Relaxed structures from a DFT study of a free-standing 0.7 nm thick (10-10) film of Ru (P63/mmc); 6 atomic layers, both faces Ru-terminated and cut 0.78 Å above the next layer, with 8.7 N atoms/nm² adsorbed in an ordered layer on the top face

They can include metastable forms, forms that only their symmetry keeps from distorting, and reference structures, such as a clean host or a free molecule. Many lattices were held, and may come from another functional.

A film (1 N and 6 Ru atoms), relaxed in PBEsol:
7
Lattice="2.7087 0 0 0 4.2646 0 0 0 20.5" pbc="T T F"
Ru 1.263 1.139 7.69
Ru 2.617 3.253 8.336
Ru 2.615 1.114 9.897
Ru 1.261 3.279 10.607
Ru 1.263 1.127 12.233
Ru 2.617 3.232 12.936
N 1.263 0.054 13.793

A film (1 N and 6 Ru atoms), relaxed in PBEsol:
7
Lattice="2.7087 0 0 0 4.2646 0 0 0 20.5" pbc="T T F"
Ru 1.359 1.227 7.587
Ru 0.005 3.359 8.247
Ru 0.005 1.225 9.806
Ru 1.359 3.357 10.5
Ru 1.359 1.223 12.08
Ru 0.005 3.355 13.028
N 0.005 3.362 14.66

A film (1 N and 6 Ru atoms), relaxed in r2SCAN:
7
Lattice="2.7087 0 0 0 4.2646 0 0 0 20.5" pbc="T T F"
Ru 1.327 0.902 7.653
Ru 2.682 3.052 8.326
Ru 2.682 0.93 9.885
Ru 1.327 3.034 10.613
Ru 1.327 0.924 12.255
Ru 2.682 3.079 12.97
N 1.327 1.988 13.833

A film (1 N and 6 Ru atoms, net moment 0.7 μB), relaxed in r2SCAN:
7
Lattice="2.7087 0 0 0 4.2646 0 0 0 20.5" pbc="T T F"
Ru 1.327 0.903 7.646
Ru 2.682 3.05 8.332
Ru 2.682 0.932 9.889
Ru 1.327 3.034 10.611
Ru 1.327 0.925 12.253
Ru 2.682 3.079 12.97
N 1.327 1.985 13.833

A film (1 N and 6 Ru atoms), relaxed in PBEsol:
7
Lattice="2.7087 0 0 0 4.2646 0 0 0 20.5" pbc="T T F"
Ru 1.357 1.057 7.629
Ru 0.003 3.187 8.281
Ru 0.003 1.052 9.781
Ru 1.357 3.183 10.593
Ru 1.357 1.017 12.211
Ru 0.003 3.14 12.946
N 0.003 1.274 13.614

A film (1 N and 6 Ru atoms, net moment 0.5 μB), relaxed in r2SCAN:
7
Lattice="2.7087 0 0 0 4.2646 0 0 0 20.5" pbc="T T F"
Ru 1.357 1.055 7.575
Ru 0.003 3.187 8.273
Ru 0.003 1.057 9.762
Ru 1.357 3.185 10.597
Ru 1.357 1.034 12.22
Ru 0.003 3.147 12.99
N 0.003 1.243 13.639
